Relaxed point defects in MgCdGe2P4 (I-4)

Each is one defect in a periodic cell, named by the atoms that it adds and removes. Nearby atoms may have rearranged, and its site needn't be the most stable one. Unless it was free, the lattice is the bulk crystal's, which may come from another functional.

Fe in place of one Ge atom (Cd6FeGe11Mg6P24, charge -2, atomic moments summing to 3.4 μB), relaxed in r2SCAN:
48
Lattice="2.8798 -8.6394 -5.3624 2.8798 8.6394 -5.3624 8.6394 -2.8798 5.3624" pbc="T T T"
Mg 5.758 -0.005 -10.691
Ge 8.662 -0.075 -8.062
Cd 5.807 -2.822 -8.03
Cd 5.703 2.819 -7.999
P 4.311 -4.474 -6.688
P 7.217 -1.195 -6.69
P 4.277 1.211 -6.649
Ge 5.745 -5.774 -5.366
Mg 8.555 -2.836 -5.403
Fe 5.756 -0.006 -5.363
Ge 11.496 0.001 -5.371
Mg 2.911 2.854 -5.386
Ge 5.768 5.721 -5.366
Mg 2.907 -2.845 -5.321
Mg 8.624 2.808 -5.293
P 4.559 -1.485 -4.057
P 10.196 -1.444 -4.085
P 4.516 -7.232 -4.022
P 6.993 -4.306 -4.041
P 12.742 -4.277 -4.014
P 6.955 1.457 -4.047
P 4.504 4.291 -4.03
Cd 8.64 -5.749 -2.696
Ge 5.687 -2.917 -2.672
Ge 11.494 -2.791 -2.68
Cd 2.943 -0.055 -2.713
Cd 8.595 0.055 -2.718
Ge 5.824 2.895 -2.677
Ge 11.533 2.868 -2.667
P 7.191 -1.656 -1.355
P 10.102 -9.899 -1.315
P 7.186 -7.379 -1.346
P 4.336 -4.222 -1.276
P 10.11 -4.138 -1.333
P 1.428 -1.618 -1.297
P 10.104 1.618 -1.299
P 4.342 1.651 -1.339
P 7.174 4.189 -1.265
Mg 5.788 0.007 -0.076
Ge 8.642 -2.888 -0.017
Ge 8.647 2.902 0.001
P 4.19 -1.424 1.245
P 9.895 -7.179 1.307
P 7.394 -4.353 1.324
P 9.909 -1.437 1.327
P 7.392 1.412 1.31
Cd 5.754 -2.883 2.673
Ge 8.661 -0.007 2.684

Fe in place of one Ge atom (Cd6FeGe11Mg6P24, atomic moments summing to 3.5 μB), loosely relaxed in r2SCAN:
48
Lattice="2.8798 -8.6394 -5.3624 2.8798 8.6394 -5.3624 8.6394 -2.8798 5.3624" pbc="T T T"
Mg 5.763 -0.002 -10.71
Cd 5.794 -2.94 -8.044
Ge 8.64 -0.003 -8.043
Cd 5.739 2.886 -8.006
P 4.294 -4.505 -6.685
P 7.241 -1.287 -6.688
P 4.287 1.243 -6.67
Mg 8.678 -2.95 -5.419
Ge 5.759 -0.031 -5.381
Ge 11.516 -0.001 -5.359
Ge 5.725 -5.782 -5.337
Mg 2.891 2.869 -5.325
Mg 8.631 2.867 -5.329
P 7.018 -4.312 -4.062
P 10.249 -1.476 -4.06
P 6.923 1.497 -4.054
P 4.473 -7.22 -4.005
P 12.804 -4.31 -4.01
P 4.498 -1.475 -4.044
P 4.612 4.233 -4.042
Cd 8.629 -5.769 -2.693
Ge 5.777 -2.889 -2.697
Ge 11.512 -2.887 -2.673
Cd 2.895 -0.013 -2.658
Cd 8.639 0.03 -2.704
Fe 5.771 2.864 -2.667
P 4.296 1.722 -1.386
P 7.22 4.069 -1.389
P 10.105 -9.892 -1.303
P 7.181 -7.38 -1.311
P 4.362 -4.142 -1.324
P 10.082 -4.141 -1.323
P 1.424 -1.626 -1.305
P 7.18 -1.605 -1.339
P 10.106 1.621 -1.316
Mg 5.728 0.059 -0.085
Mg 11.504 -5.759 -0.002
Ge 2.91 -2.881 -0.007
Ge 8.632 -2.869 -0.006
Ge 8.657 2.9 0.013
P 9.895 -7.185 1.334
P 7.376 -4.322 1.327
P 4.16 -1.388 1.303
P 9.89 -1.429 1.342
P 7.374 1.424 1.293
Ge 8.642 -5.753 2.682
Cd 5.757 -2.849 2.696
Ge 8.622 0.003 2.676

Fe in place of one Ge atom (Cd6FeGe11Mg6P24, charge +2, atomic moments summing to 1.9 μB), relaxed in r2SCAN:
48
Lattice="2.8798 -8.6394 -5.3624 2.8798 8.6394 -5.3624 8.6394 -2.8798 5.3624" pbc="T T T"
Cd 5.708 -2.857 -8.056
P 4.307 -4.49 -6.705
P 7.221 -1.255 -6.728
P 4.288 1.263 -6.689
Ge 5.749 -5.716 -5.358
Mg 8.63 -2.907 -5.446
Ge 5.725 -0.028 -5.39
Ge 11.495 0.006 -5.359
Mg 2.897 2.859 -5.299
Mg 8.62 2.883 -5.278
P 4.514 -7.211 -4.072
P 7.043 -4.301 -4.061
P 12.748 -4.281 -4.084
P 10.242 -1.499 -4.088
P 4.526 -1.482 -4.025
P 4.63 4.274 -3.956
P 6.892 1.458 -3.945
Ge 5.767 -8.596 -2.681
Cd 2.876 -5.765 -2.694
Cd 8.622 -5.764 -2.664
Ge 5.795 -2.904 -2.67
Ge 11.492 -2.888 -2.673
Cd 2.899 -0.041 -2.691
Cd 8.689 -0.031 -2.68
Fe 5.76 2.873 -2.717
Ge 11.543 2.861 -2.665
P 7.14 3.996 -1.454
P 4.412 1.76 -1.425
P 10.081 -9.886 -1.301
P 7.158 -7.346 -1.281
P 4.356 -4.173 -1.323
P 10.09 -4.149 -1.309
P 1.434 -1.632 -1.289
P 7.199 -1.621 -1.322
P 10.106 1.604 -1.31
Mg 5.775 0.013 -0.055
Mg 11.506 -5.762 0.008
Ge 2.937 -2.867 -0.018
Ge 8.644 -2.893 0.018
Ge 8.638 2.836 0.014
P 9.891 -7.192 1.321
P 4.142 -1.385 1.317
P 7.357 1.413 1.323
P 7.389 -4.346 1.366
P 9.896 -1.429 1.36
Cd 5.768 -2.828 2.649
Ge 8.622 -0.01 2.691
Mg 8.64 -2.868 5.35

Fe in place of one Ge atom (Cd6FeGe11Mg6P24, charge +4, atomic moments summing to 1.9 μB), loosely relaxed in r2SCAN:
48
Lattice="2.8798 -8.6394 -5.3624 2.8798 8.6394 -5.3624 8.6394 -2.8798 5.3624" pbc="T T T"
Cd 5.697 -2.865 -8.069
P 7.2 -1.231 -6.757
P 4.299 -4.489 -6.723
P 4.294 1.275 -6.699
Mg 8.635 -2.926 -5.488
Mg 2.888 -8.623 -5.369
Ge 5.76 -5.71 -5.38
Ge 5.726 -0.027 -5.376
Ge 11.493 0.003 -5.346
Mg 2.905 2.858 -5.27
Mg 8.607 2.872 -5.267
P 4.533 -7.2 -4.082
P 7.042 -4.289 -4.081
P 12.729 -4.25 -4.084
P 10.233 -1.515 -4.101
P 4.511 -1.485 -4.041
P 6.891 1.45 -3.916
P 4.643 4.277 -3.934
Ge 5.788 -8.589 -2.678
Cd 2.891 -5.778 -2.702
Cd 8.61 -5.774 -2.673
Ge 5.796 -2.903 -2.673
Cd 2.897 -0.054 -2.687
Cd 8.704 -0.034 -2.667
Fe 5.762 2.87 -2.715
Ge 11.479 -2.893 -2.637
Ge 11.539 2.862 -2.616
P 7.156 3.986 -1.49
P 4.411 1.758 -1.444
P 10.083 -9.875 -1.304
P 7.155 -7.337 -1.275
P 4.342 -4.161 -1.337
P 10.055 -4.16 -1.313
P 1.445 -1.63 -1.27
P 7.205 -1.63 -1.329
P 10.108 1.594 -1.285
Mg 5.78 0.027 -0.072
Mg 11.508 -5.779 0
Ge 2.94 -2.861 0.001
Ge 8.642 -2.892 0.033
Ge 8.636 2.833 0.025
P 9.874 -7.18 1.339
P 4.155 -1.373 1.313
P 7.35 1.416 1.319
P 7.398 -4.361 1.372
P 9.898 -1.442 1.365
Cd 5.782 -2.816 2.639
Ge 8.624 -0.013 2.678

Fe in place of one Ge atom (Cd6FeGe11Mg6P24, charge -4, atomic moments summing to 3.1 μB), relaxed in r2SCAN:
48
Lattice="2.8798 -8.6394 -5.3624 2.8798 8.6394 -5.3624 8.6394 -2.8798 5.3624" pbc="T T T"
Cd 5.856 -2.972 -8.139
Cd 5.697 2.868 -7.96
P 4.329 -4.486 -6.67
P 7.272 -1.329 -6.722
P 4.295 1.177 -6.622
Ge 5.762 -5.854 -5.386
Mg 8.748 -2.922 -5.405
Mg 14.331 -2.866 -5.354
Ge 5.891 -0.013 -5.355
Mg 2.933 2.914 -5.359
Ge 5.654 5.76 -5.371
Mg 2.916 -2.897 -5.295
Mg 8.561 2.85 -5.34
P 6.989 -4.259 -4.123
P 4.41 -7.211 -4.017
P 12.825 -4.352 -3.995
P 10.353 -1.52 -4.036
P 4.545 -1.44 -4.039
P 6.993 1.459 -3.994
P 4.593 4.222 -4.049
Cd 8.633 -5.699 -2.762
Cd 8.664 -0.022 -2.815
Ge 5.738 -8.631 -2.723
Ge 5.776 -2.883 -2.678
Fe 5.781 2.856 -2.686
Ge 11.504 2.892 -2.661
Ge 11.501 -2.972 -2.64
Cd 2.929 0.059 -2.646
Cd 8.569 5.755 -2.58
P 7.123 -7.273 -1.436
P 1.394 -1.539 -1.353
P 4.373 1.676 -1.362
P 7.168 4.053 -1.355
P 10.084 -9.859 -1.318
P 4.325 -4.101 -1.302
P 7.21 -1.6 -1.317
P 10.087 1.589 -1.335
P 10.053 -4.225 -1.2
Ge 8.578 -8.569 -0.023
Ge 8.609 -2.899 0.036
Mg 5.722 0.051 -0.043
Ge 8.655 2.932 -0.028
P 4.126 -1.419 1.29
P 9.898 -1.402 1.308
P 7.408 1.428 1.306
P 9.905 -7.153 1.352
P 7.324 -4.335 1.351
Ge 8.647 0.015 2.694

Fe in place of one Ge atom (Cd6FeGe11Mg6P24, charge -3, atomic moments summing to 2.7 μB), relaxed in r2SCAN:
48
Lattice="2.8798 -8.6394 -5.3624 2.8798 8.6394 -5.3624 8.6394 -2.8798 5.3624" pbc="T T T"
Mg 5.758 -0.005 -10.68
Ge 8.644 -0.104 -8.06
Cd 5.833 -2.806 -8.025
Cd 5.687 2.793 -7.983
P 4.303 -4.456 -6.693
P 7.201 -1.181 -6.661
P 4.296 1.189 -6.611
Ge 5.74 -5.766 -5.372
Mg 8.553 -2.826 -5.42
Fe 5.757 -0.002 -5.356
Ge 11.478 -0.002 -5.369
Mg 2.921 2.845 -5.396
Ge 5.77 5.708 -5.367
Mg 2.907 -2.839 -5.306
Mg 8.617 2.806 -5.287
P 4.567 -1.465 -4.085
P 10.183 -1.445 -4.079
P 6.954 1.439 -4.072
P 4.516 -7.231 -4.021
P 6.99 -4.296 -4.048
P 12.743 -4.275 -4.005
P 4.51 4.281 -4.029
Cd 8.631 -5.742 -2.696
Ge 5.667 -2.903 -2.685
Ge 11.507 -2.769 -2.667
Cd 2.958 -0.062 -2.722
Cd 8.581 0.063 -2.725
Ge 5.849 2.878 -2.687
Ge 11.533 2.862 -2.665
P 7.176 -7.384 -1.354
P 7.192 -1.659 -1.354
P 10.099 -9.897 -1.31
P 4.332 -4.23 -1.283
P 10.111 -4.137 -1.332
P 1.429 -1.62 -1.293
P 10.109 1.607 -1.295
P 4.344 1.657 -1.341
P 7.177 4.194 -1.264
Mg 5.79 0.01 -0.086
Ge 8.648 -2.884 -0.014
Ge 8.657 2.907 -0.004
P 4.198 -1.429 1.232
P 9.893 -7.187 1.306
P 7.396 -4.356 1.324
P 9.912 -1.426 1.332
P 7.392 1.416 1.306
Cd 5.754 -2.882 2.671
Ge 8.659 -0.001 2.687

Fe in place of one Ge atom (Cd6FeGe11Mg6P24, charge -1, atomic moments summing to 4.1 μB), loosely relaxed in r2SCAN:
48
Lattice="2.8798 -8.6394 -5.3624 2.8798 8.6394 -5.3624 8.6394 -2.8798 5.3624" pbc="T T T"
Mg 5.758 0 -10.719
Cd 5.78 -2.924 -8.075
Cd 5.74 2.886 -7.991
P 4.289 -4.501 -6.683
P 7.244 -1.304 -6.704
P 4.307 1.229 -6.643
Ge 5.729 -5.793 -5.359
Mg 8.682 -2.943 -5.41
Ge 5.804 -0.049 -5.362
Mg 8.588 2.845 -5.303
Mg 2.924 2.904 -5.316
P 7.01 -4.314 -4.062
P 10.269 -1.477 -4.055
P 4.466 -7.218 -4.005
P 12.798 -4.305 -4.017
P 4.5 -1.486 -4.048
P 6.966 1.414 -4.01
P 4.573 4.312 -4.04
Ge 5.762 -8.647 -2.686
Cd 8.63 -5.77 -2.704
Ge 5.764 -2.901 -2.688
Ge 11.528 -2.883 -2.672
Cd 2.912 0.017 -2.684
Cd 8.658 0.005 -2.71
Fe 5.761 2.872 -2.694
Cd 8.616 5.771 -2.662
P 7.206 4.077 -1.362
P 10.1 -9.893 -1.316
P 7.17 -7.369 -1.311
P 4.34 -4.127 -1.296
P 10.086 -4.144 -1.327
P 1.426 -1.591 -1.345
P 7.181 -1.618 -1.335
P 10.118 1.611 -1.312
P 4.317 1.687 -1.35
Mg 5.734 0.05 -0.071
Ge 8.635 -8.634 -0.004
Mg 11.502 -5.767 -0.002
Ge 8.631 -2.874 -0.008
Ge 2.863 -2.849 -0.003
Ge 8.659 2.905 -0.01
P 9.89 -7.183 1.339
P 7.369 -4.331 1.318
P 4.16 -1.389 1.302
P 9.89 -1.413 1.319
P 7.385 1.427 1.291
Ge 8.631 -5.747 2.684
Ge 8.627 0.008 2.671

Fe in place of one Ge atom (Cd6FeGe11Mg6P24, charge +1, atomic moments summing to 0.9 μB), loosely relaxed in r2SCAN:
48
Lattice="2.8798 -8.6394 -5.3624 2.8798 8.6394 -5.3624 8.6394 -2.8798 5.3624" pbc="T T T"
Cd 5.723 -2.874 -8.053
Cd 5.768 2.876 -8.03
P 4.295 -4.486 -6.691
P 7.213 -1.243 -6.712
P 4.287 1.272 -6.662
Mg 8.644 -2.906 -5.455
Ge 5.774 -5.717 -5.37
Ge 5.744 -0.002 -5.352
Mg 2.887 -8.63 -5.349
Mg 2.872 -2.88 -5.338
Ge 11.505 0.017 -5.342
Mg 2.917 2.883 -5.254
Mg 8.616 2.873 -5.253
P 4.519 -7.191 -4.063
P 7.057 -4.289 -4.053
P 12.75 -4.287 -4.061
P 10.238 -1.483 -4.075
P 4.523 -1.48 -4.018
P 6.885 1.491 -3.904
P 4.665 4.263 -3.912
Ge 5.758 -8.599 -2.681
Cd 8.625 -5.759 -2.651
Ge 5.798 -2.899 -2.665
Ge 11.497 -2.875 -2.661
Cd 2.915 -0.034 -2.661
Cd 8.694 0.003 -2.668
Fe 5.758 2.868 -2.695
Ge 11.543 2.885 -2.651
P 7.114 3.981 -1.46
P 4.416 1.776 -1.429
P 10.085 -9.885 -1.283
P 7.156 -7.355 -1.275
P 4.368 -4.16 -1.299
P 10.095 -4.14 -1.293
P 1.446 -1.628 -1.272
P 7.205 -1.616 -1.316
P 10.133 1.615 -1.284
Mg 5.768 0.034 -0.068
Ge 2.933 -2.878 0.021
Ge 8.649 -2.875 0.033
Ge 8.624 2.857 0.004
P 4.16 -1.367 1.323
P 7.355 1.422 1.329
P 9.898 -7.185 1.351
P 7.386 -4.326 1.374
P 9.904 -1.426 1.382
Cd 5.747 -2.832 2.683
Ge 8.617 -0.004 2.697

Fe in place of one Ge atom (Cd6FeGe11Mg6P24, charge +3, atomic moments summing to 1.4 μB), relaxed in r2SCAN:
48
Lattice="2.8798 -8.6394 -5.3624 2.8798 8.6394 -5.3624 8.6394 -2.8798 5.3624" pbc="T T T"
Cd 5.68 -2.842 -8.05
P 4.296 -4.484 -6.699
P 7.21 -1.233 -6.742
P 4.28 1.287 -6.69
Mg 8.621 -2.896 -5.463
Ge 5.747 -5.704 -5.358
Ge 5.731 -0.012 -5.388
Ge 11.481 0.016 -5.349
Mg 2.894 2.868 -5.265
Mg 8.597 2.889 -5.269
P 4.512 -7.195 -4.067
P 7.033 -4.273 -4.065
P 12.727 -4.256 -4.068
P 10.212 -1.484 -4.088
P 4.515 -1.462 -4.036
P 6.887 1.47 -3.931
P 4.63 4.29 -3.925
Ge 5.772 -8.58 -2.682
Cd 2.885 -5.76 -2.688
Cd 8.599 -5.757 -2.665
Ge 5.792 -2.885 -2.657
Ge 11.472 -2.87 -2.655
Cd 2.895 -0.039 -2.672
Cd 8.684 -0.01 -2.666
Fe 5.756 2.885 -2.702
Ge 11.52 2.866 -2.604
P 7.146 4.001 -1.451
P 4.409 1.769 -1.417
P 10.083 -9.869 -1.284
P 7.141 -7.326 -1.272
P 4.334 -4.147 -1.326
P 10.053 -4.139 -1.305
P 1.431 -1.619 -1.262
P 7.202 -1.612 -1.31
P 10.091 1.6 -1.269
Mg 11.506 -11.494 0.008
Mg 11.507 -5.763 0.014
Ge 2.933 -2.849 0.009
Mg 5.771 0.03 -0.048
Ge 8.628 2.845 0.04
Ge 8.629 -2.882 0.057
P 9.863 -7.168 1.342
P 4.149 -1.375 1.329
P 7.346 1.423 1.338
P 7.38 -4.353 1.388
P 9.892 -1.426 1.38
Cd 5.765 -2.812 2.673
Ge 8.613 -0.001 2.696

Cr in place of one Ge atom (Cd6CrGe11Mg6P24, atomic moments summing to 1.9 μB), relaxed in r2SCAN:
48
Lattice="2.8798 -8.6394 -5.3624 2.8798 8.6394 -5.3624 8.6394 -2.8798 5.3624" pbc="T T T"
Cd 5.746 -2.903 -8.054
Cd 5.745 2.882 -8.005
P 4.285 -4.502 -6.686
P 7.234 -1.285 -6.713
P 4.294 1.235 -6.66
Mg 2.881 -8.635 -5.362
Ge 5.733 -5.761 -5.353
Mg 8.655 -2.938 -5.43
Ge 5.772 -0.047 -5.378
Ge 11.507 0.004 -5.359
Mg 2.922 2.884 -5.298
Mg 8.599 2.866 -5.297
P 7.023 -4.311 -4.056
P 10.249 -1.488 -4.071
P 4.48 -7.21 -4.026
P 12.784 -4.303 -4.041
P 4.503 -1.488 -4.049
P 6.957 1.412 -3.999
P 4.591 4.325 -4.013
Ge 5.76 -8.627 -2.686
Cd 8.627 -5.769 -2.681
Ge 5.775 -2.897 -2.688
Ge 11.512 -2.887 -2.68
Cd 2.912 -0.001 -2.694
Cd 8.68 -0.008 -2.688
Cr 5.758 2.864 -2.714
P 4.334 1.703 -1.365
P 7.191 4.049 -1.394
P 10.088 -9.894 -1.309
P 7.164 -7.366 -1.298
P 4.348 -4.134 -1.308
P 10.087 -4.143 -1.319
P 1.434 -1.599 -1.331
P 7.191 -1.626 -1.33
P 10.129 1.608 -1.304
Mg 5.764 0.043 -0.074
Mg 11.497 -5.769 0.003
Ge 8.637 -2.879 0.004
Ge 2.898 -2.842 -0.017
Ge 8.655 2.872 0
P 9.888 -7.189 1.339
P 7.374 -4.331 1.335
P 4.16 -1.371 1.3
P 9.894 -1.421 1.334
P 7.377 1.423 1.31
Ge 8.643 -5.752 2.686
Cd 5.741 -2.848 2.676
Ge 8.622 -0.006 2.677

Cr in place of one Ge atom (Cd6CrGe11Mg6P24, charge -2, atomic moments summing to 3.1 μB), relaxed in r2SCAN:
48
Lattice="2.8798 -8.6394 -5.3624 2.8798 8.6394 -5.3624 8.6394 -2.8798 5.3624" pbc="T T T"
Mg 5.764 -0.016 -10.698
Cd 5.788 -2.808 -8.009
Ge 8.648 -0.058 -8.041
Cd 5.718 2.82 -7.999
P 4.308 -4.499 -6.698
P 7.252 -1.237 -6.657
P 4.222 1.263 -6.66
Ge 5.76 -5.781 -5.378
Mg 8.582 -2.868 -5.38
Ge 11.49 -0.004 -5.365
Mg 2.897 2.902 -5.376
Cr 5.725 0 -5.342
Mg 8.659 2.834 -5.29
P 4.517 -1.582 -4.094
P 10.186 -1.437 -4.076
P 4.515 -7.231 -4.033
P 7.01 -4.333 -4.039
P 12.742 -4.266 -4.006
P 7.017 1.489 -4.032
P 4.5 4.332 -4.028
Cd 2.973 -0.048 -2.757
Cd 8.651 -5.77 -2.697
Ge 5.695 -2.948 -2.683
Ge 11.47 -2.797 -2.671
Cd 8.606 0.051 -2.685
Ge 5.822 2.917 -2.705
P 7.179 -1.67 -1.353
P 4.356 1.646 -1.362
P 10.106 -9.898 -1.308
P 7.191 -7.38 -1.341
P 4.335 -4.219 -1.266
P 10.091 -4.144 -1.33
P 1.451 -1.609 -1.325
P 10.108 1.65 -1.295
P 7.178 4.181 -1.28
Mg 5.78 0.001 -0.077
Mg 11.496 -5.783 0.008
Ge 2.894 -2.896 -0.005
Ge 8.642 -2.884 -0.011
Ge 8.646 2.916 0.006
P 9.886 -7.2 1.324
P 7.396 -4.332 1.335
P 4.179 -1.411 1.274
P 9.916 -1.43 1.318
P 7.391 1.408 1.293
Ge 8.656 -5.759 2.689
Cd 5.755 -2.873 2.681
Ge 8.652 -0.011 2.67

Cr in place of one Ge atom (Cd6CrGe11Mg6P24, charge -4, atomic moments summing to 3.1 μB), relaxed in r2SCAN:
48
Lattice="2.8798 -8.6394 -5.3624 2.8798 8.6394 -5.3624 8.6394 -2.8798 5.3624" pbc="T T T"
Cd 5.789 -2.823 -8.08
Ge 8.669 -0.087 -8.087
Cd 5.702 2.835 -8.096
P 7.242 -1.239 -6.769
P 4.271 1.252 -6.761
P 4.319 -4.485 -6.745
Mg 2.976 2.864 -5.452
Ge 5.749 -5.756 -5.394
Mg 8.511 -2.82 -5.385
Cr 5.755 0 -5.371
Mg 2.906 -2.899 -5.341
Mg 14.353 -2.852 -5.335
Ge 11.404 -0.063 -5.292
Mg 8.621 2.785 -5.264
P 4.533 -7.235 -4.067
P 4.527 4.298 -4.057
P 7.008 -4.343 -4.028
P 12.713 -4.234 -4.002
P 4.522 -1.563 -4.022
P 10.016 -1.427 -3.966
P 7.006 1.465 -3.947
Cd 8.668 -5.816 -2.686
Ge 5.679 -2.966 -2.663
Ge 11.423 -2.764 -2.679
Cd 2.973 -0.064 -2.711
Ge 5.854 2.941 -2.677
Cd 8.543 0.073 -2.523
P 4.361 1.676 -1.351
P 10.092 -9.81 -1.267
P 7.165 -7.401 -1.338
P 4.318 -4.266 -1.272
P 10.114 -4.18 -1.333
P 7.151 -1.723 -1.28
P 1.424 -1.596 -1.276
P 7.175 4.254 -1.257
P 10.126 1.665 -1.238
Mg 5.808 0.036 -0.095
Ge 2.909 -2.904 -0.01
Ge 8.682 -2.926 -0.001
Ge 8.635 2.952 0.012
P 10.054 -1.472 1.209
P 4.235 -1.41 1.225
P 9.835 -7.154 1.281
P 7.439 1.406 1.274
P 7.377 -4.343 1.351
Ge 8.719 -0.088 2.599
Ge 8.654 -5.752 2.697
Cd 5.798 -2.815 2.718

Cr in place of one Ge atom (Cd6CrGe11Mg6P24, charge -3, atomic moments summing to 3.6 μB), relaxed in r2SCAN:
48
Lattice="2.8798 -8.6394 -5.3624 2.8798 8.6394 -5.3624 8.6394 -2.8798 5.3624" pbc="T T T"
Mg 5.756 -0.01 -10.672
Cd 5.804 -2.833 -8.062
Cd 5.698 2.811 -8.025
P 7.242 -1.224 -6.767
P 4.303 -4.471 -6.701
P 4.233 1.248 -6.692
Ge 5.75 -5.752 -5.371
Mg 8.539 -2.807 -5.412
Cr 5.76 -0.004 -5.377
Mg 2.916 2.848 -5.367
Ge 5.785 5.707 -5.372
Mg 2.909 -2.839 -5.323
Mg 8.614 2.773 -5.277
P 10.169 -1.412 -4.096
P 4.53 -7.226 -4.044
P 7.006 -4.297 -4.046
P 12.727 -4.264 -4.001
P 4.523 -1.51 -4.012
P 6.996 1.452 -3.968
P 4.52 4.286 -4.039
Ge 5.797 -8.732 -2.74
Cd 8.641 -5.747 -2.701
Ge 5.676 -2.939 -2.668
Ge 11.46 -2.77 -2.689
Cd 2.947 -0.05 -2.687
Cd 8.62 0.057 -2.655
Ge 5.845 2.912 -2.671
Ge 11.529 2.865 -2.659
P 7.179 -7.379 -1.373
P 10.103 -9.892 -1.301
P 4.334 -4.257 -1.274
P 10.101 -4.143 -1.33
P 7.2 -1.693 -1.349
P 1.426 -1.629 -1.284
P 10.121 1.631 -1.256
P 4.345 1.673 -1.335
P 7.176 4.206 -1.247
Mg 5.8 0.003 -0.123
Ge 8.601 -8.616 -0.015
Ge 8.641 -2.908 0.005
Ge 8.646 2.92 0.012
P 4.229 -1.436 1.214
P 9.894 -7.166 1.3
P 7.377 -4.367 1.339
P 9.91 -1.442 1.345
P 7.38 1.409 1.291
Cd 5.761 -2.878 2.682
Ge 8.646 -0.002 2.677

Cr in place of one Ge atom (Cd6CrGe11Mg6P24, charge -1, atomic moments summing to 2.5 μB), relaxed in r2SCAN:
48
Lattice="2.8798 -8.6394 -5.3624 2.8798 8.6394 -5.3624 8.6394 -2.8798 5.3624" pbc="T T T"
Cd 5.774 -2.841 -8.025
Ge 8.628 -0.028 -8.036
Cd 5.737 2.828 -8.007
P 4.305 -4.504 -6.695
P 7.164 -1.186 -6.657
P 4.316 1.178 -6.65
Ge 5.76 -5.778 -5.38
Mg 8.555 -2.839 -5.367
Ge 11.503 -0.015 -5.366
Mg 2.921 2.872 -5.395
Mg 2.889 8.621 -5.354
Cr 5.756 0.016 -5.249
P 4.491 -1.576 -4.111
P 10.224 -1.457 -4.057
P 7.039 1.556 -4.061
P 4.507 -7.225 -4.044
P 7.004 -4.327 -4.035
P 12.761 -4.296 -4.035
P 4.495 4.324 -4.035
Cd 8.645 -5.77 -2.697
Ge 5.708 -2.926 -2.686
Ge 11.502 -2.857 -2.674
Cd 2.947 -0.033 -2.743
Cd 8.607 0.033 -2.714
Ge 5.803 2.929 -2.684
Cd 8.634 5.762 -2.674
P 7.171 -1.645 -1.351
P 4.358 1.637 -1.353
P 10.111 -9.904 -1.315
P 7.192 -7.389 -1.333
P 4.336 -4.188 -1.284
P 10.088 -4.149 -1.326
P 1.451 -1.619 -1.332
P 10.095 1.633 -1.319
P 7.163 4.192 -1.273
Mg 5.822 -5.755 0.032
Mg 11.471 -5.81 0.002
Ge 2.892 -2.889 0.002
Ge 8.647 -2.87 -0.019
Mg 5.763 -0.003 -0.037
Ge 8.632 2.897 0.002
P 9.882 -7.219 1.342
P 7.407 -4.314 1.334
P 4.153 -1.415 1.309
P 9.92 -1.42 1.305
P 7.384 1.408 1.304
Ge 8.65 -5.761 2.681
Ge 8.653 -0.01 2.667

Cr in place of one Ge atom (Cd6CrGe11Mg6P24, charge +1, atomic moments summing to 1.2 μB), loosely relaxed in r2SCAN:
48
Lattice="2.8798 -8.6394 -5.3624 2.8798 8.6394 -5.3624 8.6394 -2.8798 5.3624" pbc="T T T"
Cd 5.718 -2.893 -8.056
Cd 5.74 2.873 -8.011
P 4.283 -4.501 -6.703
P 7.224 -1.283 -6.728
P 4.285 1.241 -6.652
Mg 8.653 -2.936 -5.467
Ge 5.721 -5.741 -5.351
Ge 5.743 -0.074 -5.384
Ge 11.496 0.008 -5.355
Mg 2.917 2.875 -5.267
Mg 8.594 2.858 -5.251
P 7.041 -4.308 -4.074
P 10.245 -1.505 -4.084
P 4.478 -7.205 -4.037
P 12.772 -4.294 -4.049
P 4.503 -1.517 -4.036
P 4.634 4.326 -3.978
P 6.899 1.384 -3.949
Ge 5.75 -8.609 -2.683
Cd 8.61 -5.776 -2.672
Ge 5.786 -2.923 -2.68
Ge 11.498 -2.892 -2.669
Cd 2.899 -0.04 -2.704
Cd 8.716 -0.03 -2.669
Cr 5.752 2.856 -2.714
P 4.329 1.734 -1.397
P 7.195 4.006 -1.445
P 10.084 -9.881 -1.297
P 7.144 -7.359 -1.281
P 4.349 -4.157 -1.299
P 10.081 -4.158 -1.315
P 1.432 -1.609 -1.307
P 7.193 -1.635 -1.335
P 10.137 1.605 -1.296
Mg 5.762 0.033 -0.095
Mg 11.516 -11.509 0.001
Mg 11.488 -5.785 0.004
Ge 8.638 -2.89 0.011
Ge 2.922 -2.835 -0.018
Ge 8.655 2.859 0.008
P 9.882 -7.197 1.346
P 4.158 -1.358 1.309
P 7.357 1.423 1.302
P 7.376 -4.334 1.355
P 9.887 -1.429 1.351
Ge 8.654 -5.757 2.697
Cd 5.759 -2.81 2.661
Ge 8.608 -0.006 2.676

Cr in place of one Ge atom (Cd6CrGe11Mg6P24, charge +2), relaxed in r2SCAN:
48
Lattice="2.8798 -8.6394 -5.3624 2.8798 8.6394 -5.3624 8.6394 -2.8798 5.3624" pbc="T T T"
Cd 5.712 -2.864 -8.048
Cd 5.742 2.881 -8.025
P 4.295 -4.489 -6.71
P 7.237 -1.272 -6.729
P 4.292 1.244 -6.671
Mg 8.657 -2.951 -5.484
Ge 5.73 -0.083 -5.404
Ge 11.489 0.018 -5.357
Ge 5.714 -5.718 -5.348
Mg 2.925 2.855 -5.264
Mg 8.572 2.866 -5.226
P 4.488 -7.2 -4.055
P 7.049 -4.316 -4.075
P 12.776 -4.284 -4.064
P 10.246 -1.511 -4.101
P 4.517 -1.51 -4.021
P 6.839 1.38 -3.895
P 4.651 4.312 -3.937
Ge 5.756 -8.59 -2.685
Cd 8.607 -5.778 -2.652
Ge 5.794 -2.933 -2.673
Ge 11.496 -2.888 -2.68
Cd 2.906 -0.033 -2.705
Cd 8.714 -0.047 -2.679
Cr 5.774 2.886 -2.717
P 4.371 1.776 -1.451
P 7.229 3.981 -1.497
P 10.082 -9.862 -1.299
P 7.127 -7.345 -1.263
P 4.343 -4.164 -1.298
P 10.087 -4.152 -1.322
P 1.436 -1.612 -1.303
P 7.194 -1.638 -1.335
P 10.134 1.595 -1.307
Mg 5.777 0.045 -0.104
Mg 11.514 -11.494 -0.016
Mg 11.482 -5.767 0.009
Ge 8.642 -2.892 0.007
Ge 2.94 -2.811 -0.019
Ge 8.678 2.842 0.021
P 9.887 -7.197 1.339
P 4.166 -1.345 1.312
P 7.355 1.434 1.306
P 7.381 -4.337 1.352
P 9.883 -1.433 1.361
Cd 5.787 -2.79 2.639
Ge 8.661 -5.759 2.691
Ge 8.606 0.006 2.677
